Relaxed crystal structures

KMoF4 (P21/c), relaxed in r2SCAN+U:
{"group": "P2_1/c", "cell": {"a": 6.76, "b": 5.025, "c": 5.941, "beta": 104.64}, "sites": [["Mo", "2a", 0, 0, 0], ["K", "2d", 0.5, 0, 0.5], ["F", "4e", 0.925, 0.3398, 0.1641], ["F", "4e", 0.3037, 0.0794, 0.0654]]}

TlMoF4 (P4/mmm), relaxed in r2SCAN+U:
{"group": "P4/mmm", "cell": {"a": 4.078, "c": 6.692}, "sites": [["Mo", "1a", 0, 0, 0], ["Tl", "1d", 0.5, 0.5, 0.5], ["F", "2f", 0, 0.5, 0], ["F", "2g", 0, 0, 0.3047]]}

LiMoF4 (I41md), relaxed in r2SCAN+U:
{"group": "I4_1md", "cell": {"a": 6.763, "c": 6.328}, "sites": [["Mo", "4a", 0, 0, 0], ["Li", "4a", 0, 0, 0.4782], ["F", "8b", 0, 0.3063, 0.9908], ["F", "8b", 0, 0.3024, 0.4905]]}

LiMoF4 (I41md), relaxed in r2SCAN:
{"group": "I4_1md", "cell": {"a": 6.739, "c": 6.316}, "sites": [["Mo", "4a", 0, 0, 0], ["Li", "4a", 0, 0, 0.478], ["F", "8b", 0, 0.3061, 0.991], ["F", "8b", 0, 0.3028, 0.4896]]}

SrMoF4 (I4/mcm), relaxed in r2SCAN+U:
{"group": "I4/mcm", "cell": {"a": 5.787, "c": 11.404}, "sites": [["Sr", "4a", 0, 0, 0.25], ["Mo", "4d", 0, 0.5, 0], ["F", "16l", 0.1815, 0.6815, 0.133]]}

SnMo2F8 (Cm), relaxed in r2SCAN+U:
{"group": "Cm", "cell": {"a": 7.976, "b": 7.687, "c": 7.743, "beta": 122.25}, "sites": [["Mo", "4b", 0, 0.2499, 0], ["Sn", "2a", 0.1119, 0, 0.5061], ["F", "4b", 0.7487, 0.3162, -0.003], ["F", "2a", 0.6105, 0, 0.0914], ["F", "2a", 0.8921, 0, 0.9108], ["F", "4b", 0.138, 0.1737, 0.3007], ["F", "4b", 0.8592, 0.3269, 0.6998]]}

InMoF4 (I41md), relaxed in r2SCAN+U:
{"group": "I4_1md", "cell": {"a": 7.34, "c": 7.697}, "sites": [["Mo", "4a", 0, 0, 0], ["In", "4a", 0, 0, 0.4897], ["F", "8b", 0, 0.2874, 0.0498], ["F", "8b", 0, 0.3219, 0.4448]]}

AgMoF4 (I41md), relaxed in r2SCAN+U:
{"group": "I4_1md", "cell": {"a": 7.069, "c": 7.337}, "sites": [["Mo", "4a", 0, 0, 0], ["Ag", "4a", 0, 0, 0.4952], ["F", "8b", 0, 0.2975, 0.0294], ["F", "8b", 0, 0.3137, 0.4541]]}

GaMoF4 (I41md), relaxed in r2SCAN+U:
{"group": "I4_1md", "cell": {"a": 7.201, "c": 7.489}, "sites": [["Mo", "4a", 0, 0, 0], ["Ga", "4a", 0, 0, 0.4743], ["F", "8b", 0, 0.2909, 0.0434], ["F", "8b", 0, 0.3182, 0.453]]}

TlMoF4 (I41md), relaxed in r2SCAN+U:
{"group": "I4_1md", "cell": {"a": 7.426, "c": 7.734}, "sites": [["Mo", "4a", 0, 0, 0], ["Tl", "4a", 0, 0, 0.5013], ["F", "8b", 0, 0.2866, 0.048], ["F", "8b", 0, 0.3247, 0.4406]]}
